Relaxed structures: I-43d Bi4Si3O12(100) on R-3m BaNiF6(10-10)

1 cell of Bi4Si3O12(100) on 2 of BaNiF6(10-10), with [001] along [1-213]; the film is strained by +0.1% and −4.5% in the plane and +1.3% along its normal. The learned potential PET-MAD placed the film on the substrate, for up to three pairs of terminations. DFT then relaxed up to 6 Å on each side of the interface, with the rest of the substrate held and the rest of the film rigid, and the same atoms of each slab alone.

The interface (18 Ba, 32 Bi, 108 F, 18 Ni, 96 O and 24 Si atoms), relaxed in r2SCAN+rVV10:
296
Lattice="6.913 7.2476 0 -6.913 7.2476 0 0 0 56" pbc="T T F"
F -2.362 7.249 6.919
F 4.551 7.249 6.919
F -0.209 1.224 7.609
F -0.195 6.045 7.603
F -0.209 8.472 7.609
F -0.194 13.292 7.603
Ni -1.267 7.25 8.305
Ni 5.646 7.25 8.305
Ba -4.75 7.251 8.49
Ba 2.163 7.251 8.49
F -2.317 5.967 9.014
F 4.596 5.967 9.014
F -2.326 8.519 9.024
F 4.587 8.519 9.024
F 0.101 3.626 9.057
F 0.101 10.873 9.057
F 2.233 2.408 9.67
F 2.23 4.847 9.671
F 2.233 9.655 9.67
F 2.23 12.095 9.671
F -0.222 7.248 9.776
F 6.691 7.248 9.776
Ni 1.189 3.625 10.44
Ni 1.189 10.873 10.44
Ba -2.233 3.625 10.487
Ba -2.233 10.873 10.487
F 0.163 2.381 11.188
F 0.164 4.865 11.193
F -4.532 7.245 11.187
F 2.381 7.245 11.187
F 0.163 9.629 11.188
F 0.164 12.113 11.193
F 2.292 3.623 11.854
F -2.406 6.014 11.879
F 4.507 6.014 11.879
F -2.409 8.485 11.88
F 4.504 8.485 11.88
F 2.292 10.871 11.854
Ni -3.46 7.248 12.609
Ba -0.012 7.248 12.593
Ni 3.453 7.248 12.609
Ba 6.901 7.248 12.593
F -2.212 3.624 13.27
F -4.516 6.009 13.323
F 2.397 6.009 13.323
F -4.516 8.486 13.323
F 2.397 8.486 13.323
F -2.211 10.871 13.27
F -0.093 2.386 13.985
F -0.093 4.862 13.985
F -2.397 7.248 14.037
F 4.516 7.248 14.037
F -0.093 9.633 13.985
F -0.093 12.11 13.985
Ni -1.152 3.624 14.7
Ba 2.304 3.624 14.7
Ni -1.152 10.871 14.7
Ba 2.304 10.871 14.7
F -2.212 2.386 15.415
F -2.212 4.862 15.415
F -6.82 7.248 15.363
F 0.093 7.248 15.363
F -2.211 9.633 15.415
F -2.211 12.11 15.415
F -0.093 3.624 16.13
F -4.701 6.009 16.077
F 2.211 6.009 16.077
F -4.701 8.486 16.077
F 2.211 8.486 16.077
F -0.093 10.871 16.13
Ni -5.761 7.248 16.792
Ba -2.304 7.248 16.792
Ni 1.152 7.248 16.792
Ba 4.609 7.248 16.792
F 0.093 1.238 17.507
F 2.397 3.624 17.455
F 0.093 6.009 17.507
F 0.093 8.486 17.507
F 2.397 10.871 17.455
F 0.093 13.257 17.507
F -2.397 4.862 18.17
F 4.516 4.862 18.17
F -4.701 7.248 18.222
F 2.212 7.248 18.222
F -2.397 9.633 18.17
F 4.516 9.633 18.17
Ni -3.456 3.624 18.884
Ba 0 3.624 18.884
Ni 3.456 3.624 18.884
Ba 0 10.871 18.884
F -2.212 7.248 19.547
F 4.701 7.248 19.547
F -4.516 4.862 19.599
F 2.397 4.862 19.599
F -4.516 9.633 19.599
F 2.397 9.633 19.599
F -0.093 1.238 20.262
F -2.397 3.624 20.314
F -0.093 6.009 20.262
F -0.093 8.486 20.262
F -2.397 10.871 20.314
F -0.093 13.257 20.262
Ba -4.585 7.273 20.948
Ni -1.145 7.25 20.98
Ba 2.327 7.242 20.955
Ni 5.768 7.242 20.974
F 0.076 3.665 21.738
F -2.211 6.02 21.711
F 4.718 6.003 21.709
F 4.721 8.476 21.713
F -0.032 10.943 21.72
F -2.181 8.483 21.754
F 2.142 9.719 22.251
F 2.188 2.384 22.392
F -0.053 7.215 22.397
F 6.865 7.228 22.382
F 2.194 4.874 22.504
F 2.092 12.211 22.461
Ba -2.362 3.667 23.049
Ni 1.097 10.871 23.1
Ni 1.143 3.595 23.167
Ba -2.357 10.935 23.259
F 2.565 7.367 23.71
F 0.07 9.579 23.796
F 0.074 2.357 23.852
F 0.089 4.795 23.959
F 0.036 12.019 23.959
F -4.102 7.556 24.096
F 2.203 10.787 24.452
F 2.194 3.511 24.584
F -2.136 6.023 24.645
F 4.683 6.248 24.572
F 4.571 8.741 24.577
Ba -6.601 7.159 24.967
Ba 0.214 7.212 24.984
Ni 3.528 7.454 25.217
F -2.1 8.507 25.459
Ni -3.224 7.067 25.613
F -4.333 5.752 25.833
F 2.517 6.151 25.905
F 2.345 8.576 25.895
F -4.34 8.121 26.575
O -2.184 11.265 26.611
F 4.452 7.595 26.719
F -2.133 6.572 27.137
O -0.104 13.039 27.068
Si -1.24 12.105 27.669
Bi -2.72 9.641 27.885
O -0.232 4.127 28.205
O 2.45 3.539 28.27
Bi 6.277 7.713 28.596
O 4.879 5.961 28.657
Bi 2.641 6.222 28.746
O -1.012 10.859 28.761
Si 1.018 3.622 29.085
Bi -1.731 5.761 29.248
O 1.671 8.049 29.362
O -3.727 6.426 29.454
O -0.984 7.741 29.515
O 0.494 13.679 29.7
O 0.742 2.223 29.867
O 1.349 4.914 30.081
Si 0.386 8.105 30.344
Si -4.992 6.315 30.436
O 5.332 8.129 30.502
O 3.359 6.41 30.787
O 0.47 9.589 31.04
Bi -0.665 11.475 31.087
Bi 2.81 10.211 31.191
O 1.746 12.101 31.151
O -2.47 4.394 31.581
O 0.446 7.062 31.613
Si 4.484 7.266 31.588
O -4.947 7.45 31.613
O -2.273 10.182 31.604
Bi 0.48 1.776 32.006
Bi 1.758 5.384 32.222
O -0.035 4.238 32.34
O 2.178 2.956 32.377
O 5.309 6.212 32.513
O 3.796 8.417 32.529
Si -1.515 4.547 32.892
Si -3.214 9.954 32.883
O 2.377 10.482 33.272
O -0.202 11.253 33.293
O -1.752 6.035 33.528
O -2.986 8.474 33.527
Bi -4.118 6.588 33.713
Bi -0.615 7.919 33.712
O -1.692 3.468 34.116
O -3.043 11.043 34.113
Si 1.089 10.878 34.187
O 0.914 6.477 34.251
O -5.648 8.029 34.25
Bi 3.868 9.062 34.648
Bi -1.688 12.692 34.648
O 3.406 6.587 34.875
O 5.688 7.922 34.874
O 0.707 9.582 35.098
O 1.475 12.171 35.098
Si 0.243 0.931 35.503
Si 1.937 6.329 35.504
O -3.612 6.791 35.847
O -1.118 7.711 35.848
O 0.453 2.416 36.133
O 1.729 4.843 36.134
Bi -0.659 4.301 36.309
Bi -4.075 10.205 36.31
O -6.459 7.11 36.717
O 1.724 7.4 36.714
O -2.213 2.894 36.832
Si -2.366 7.252 36.779
O -2.523 11.613 36.833
Bi -5.14 5.436 37.236
Bi 0.405 9.072 37.235
O 2.224 10.192 37.455
O -0.047 11.568 37.456
O -1.922 5.982 37.698
O -2.81 8.522 37.696
Si 3.691 9.961 38.092
Si -1.514 11.796 38.093
O 2.36 3.229 38.446
O -0.186 4.031 38.45
O 5.161 6.035 38.713
O 3.927 8.474 38.712
Bi -0.615 0.671 38.898
Bi 2.795 6.588 38.899
O -3.043 3.796 39.298
O -1.692 10.715 39.301
Si 1.089 3.63 39.372
O -5.999 6.477 39.437
O 1.265 8.029 39.436
Bi -1.688 5.444 39.833
Bi -3.045 9.062 39.833
O -3.507 6.587 40.06
O -1.225 7.922 40.059
O 0.707 2.335 40.283
O 1.475 4.924 40.283
Si -4.976 6.329 40.689
Si 0.243 8.178 40.689
O 3.301 6.791 41.032
O 5.795 7.711 41.034
O 0.453 9.664 41.318
O 1.729 12.091 41.319
Bi 2.838 10.205 41.495
Bi -0.659 11.549 41.494
O 0.454 7.11 41.903
O -5.189 7.4 41.9
O -2.523 4.366 42.018
Si 4.547 7.252 41.965
O -2.213 10.142 42.017
Bi 0.405 1.824 42.42
Bi 1.773 5.436 42.421
O 2.224 2.944 42.64
O -0.047 4.32 42.642
O 4.991 5.982 42.883
O 4.103 8.522 42.881
Si -1.511 4.577 43.279
Si -3.214 9.925 43.263
O -0.227 11.221 43.588
O 2.39 10.496 43.661
O -1.77 6.072 43.825
O -3.029 8.42 43.815
Bi -4.058 6.465 44.092
Bi -0.587 7.998 44.204
O -1.714 3.542 44.535
O -3.006 10.946 44.525
Si 1.067 10.887 44.548
O 0.814 6.366 44.773
Bi -1.638 12.696 44.943
O 5.92 8.043 44.991
Bi 3.929 9.029 45.017
O 3.405 6.525 45.107
O -5.258 8.067 45.203
O 1.246 12.312 45.309
O 0.652 9.574 45.421
Si 2 6.202 45.899
Si 0.21 0.833 46.099
O -3.211 6.012 46.134
O -1.527 8.18 46.138
O 1.879 4.706 46.519
Bi -4.195 9.737 46.46
Bi -0.72 4.341 46.676
O 0.553 2.3 46.802
O 1.93 7.351 47.027
Si -2.298 7.098 47.07
O 2.323 10.605 47.058
O 0.018 14.118 47.098
O -2.061 2.888 47.513
Bi -4.925 5.634 47.563
Bi 0.982 9 47.747
O -1.211 6.181 47.823
O -3.539 7.882 47.815
Si 3.451 10.427 48.326
O -3.511 4.631 49
O 2.737 9.166 49.039

The strained slab of I-43d Bi4Si3O12(100) alone (32 Bi, 96 O and 24 Si atoms), relaxed in r2SCAN+rVV10:
152
Lattice="6.913 7.2476 0 -6.913 7.2476 0 0 0 35.84" pbc="T T F"
O -2.49 11.509 6.614
O -0.249 13.1 7.282
Si -1.627 12.425 7.667
Bi -2.99 9.952 7.949
O 2.016 3.573 8.122
O 4.513 6.564 8.237
Bi 6.453 7.712 8.596
O -0.561 4.226 8.798
Bi 2.456 6.406 8.936
O -1.747 11.342 8.967
Si 0.874 3.673 9.306
O -0.93 7.904 9.589
O 1.742 8.268 9.612
O -3.535 6.199 9.694
O 0.7 13.69 9.69
O 0.827 2.236 10.046
Bi -1.491 5.793 10.156
O 1.492 4.85 10.284
Si 0.363 8.247 10.498
Si -4.887 6.284 10.579
O 5.529 7.961 10.645
O 3.396 6.446 10.874
O 0.449 9.678 11.268
Bi 2.766 10.243 11.39
Bi -0.712 11.57 11.362
O 1.731 12.151 11.409
O 0.419 7.076 11.678
Si 4.529 7.272 11.719
O -4.857 7.477 11.716
O -2.268 10.216 11.842
O -2.525 4.38 11.896
Bi 0.523 1.72 12.132
Bi 1.797 5.38 12.407
O -0.058 4.319 12.461
O 2.166 2.986 12.62
O 5.229 6.163 12.701
O 3.884 8.447 12.664
Si -1.502 4.543 13.142
Si -3.216 9.96 13.105
O 2.367 10.444 13.484
O -0.19 11.278 13.505
O -1.742 6.038 13.743
O -2.977 8.476 13.742
Bi -4.109 6.591 13.929
Bi -0.606 7.922 13.928
O -1.683 3.47 14.331
O -3.034 11.046 14.329
Si 1.098 10.88 14.402
O 0.923 6.479 14.467
O -5.639 8.031 14.466
Bi 3.877 9.064 14.864
Bi -1.679 12.694 14.863
O 3.415 6.589 15.091
O 5.697 7.925 15.089
O 0.716 9.585 15.313
O 1.484 12.174 15.314
Si 0.252 0.933 15.719
Si 1.946 6.332 15.719
O -3.603 6.793 16.062
O -1.109 7.714 16.064
O 0.462 2.419 16.348
O 1.738 4.845 16.349
Bi -0.65 4.304 16.524
Bi -4.066 10.207 16.526
O -6.45 7.113 16.933
O 1.733 7.402 16.93
O -2.204 2.897 17.047
Si -2.357 7.254 16.995
O -2.514 11.616 17.049
Bi -5.131 5.439 17.451
Bi 0.414 9.074 17.451
O 2.233 10.194 17.671
O -0.038 11.57 17.672
O -1.913 5.985 17.914
O -2.801 8.524 17.912
Si 3.701 9.964 18.308
Si -1.505 11.798 18.309
O 2.369 3.231 18.662
O -0.177 4.033 18.665
O 5.17 6.038 18.929
O 3.936 8.476 18.928
Bi -0.606 0.674 19.113
Bi 2.804 6.591 19.114
O -3.034 3.798 19.514
O -1.683 10.718 19.517
Si 1.098 3.632 19.588
O -5.99 6.479 19.652
O 1.274 8.031 19.651
Bi -1.679 5.447 20.049
Bi -3.036 9.064 20.049
O -3.498 6.589 20.276
O -1.216 7.925 20.275
O 0.716 2.337 20.499
O 1.484 4.926 20.499
Si -4.966 6.332 20.905
Si 0.252 8.181 20.904
O 3.31 6.793 21.248
O 5.804 7.714 21.249
O 0.462 9.666 21.534
O 1.738 12.093 21.535
Bi 2.847 10.207 21.711
Bi -0.65 11.552 21.709
O 0.463 7.113 22.118
O -5.18 7.402 22.115
O -2.514 4.368 22.234
Si 4.556 7.254 22.18
O -2.204 10.144 22.233
Bi 0.414 1.826 22.636
Bi 1.782 5.439 22.637
O 2.233 2.946 22.856
O -0.038 4.323 22.857
O 5 5.985 23.099
O 4.112 8.524 23.097
Si -1.502 4.58 23.494
Si -3.205 9.927 23.478
O -0.218 11.223 23.803
O 2.399 10.498 23.876
O -1.761 6.074 24.041
O -3.02 8.422 24.03
Bi -4.049 6.467 24.307
Bi -0.578 8.001 24.42
O -2.997 10.948 24.74
O -1.705 3.545 24.75
Si 1.076 10.89 24.763
O 0.823 6.369 24.988
O 5.929 8.046 25.207
Bi 3.938 9.032 25.233
Bi -1.629 12.698 25.159
O 3.414 6.528 25.322
O -5.248 8.069 25.418
O 1.255 12.314 25.525
O 0.661 9.577 25.637
Si 2.009 6.205 26.114
Si 0.218 0.835 26.314
O -3.202 6.015 26.349
O -1.518 8.182 26.353
O 1.888 4.708 26.735
Bi -4.186 9.739 26.675
Bi -0.711 4.343 26.891
O 0.562 2.302 27.018
O 1.939 7.354 27.242
Si -2.289 7.1 27.285
O 2.332 10.607 27.273
O 0.027 14.12 27.313
O -2.052 2.891 27.729
Bi -4.916 5.636 27.779
O -1.202 6.183 28.038
O -3.53 7.884 28.03
Bi 0.991 9.003 27.962
Si 3.46 10.43 28.541
O -3.502 4.633 29.216
O 2.746 9.168 29.254
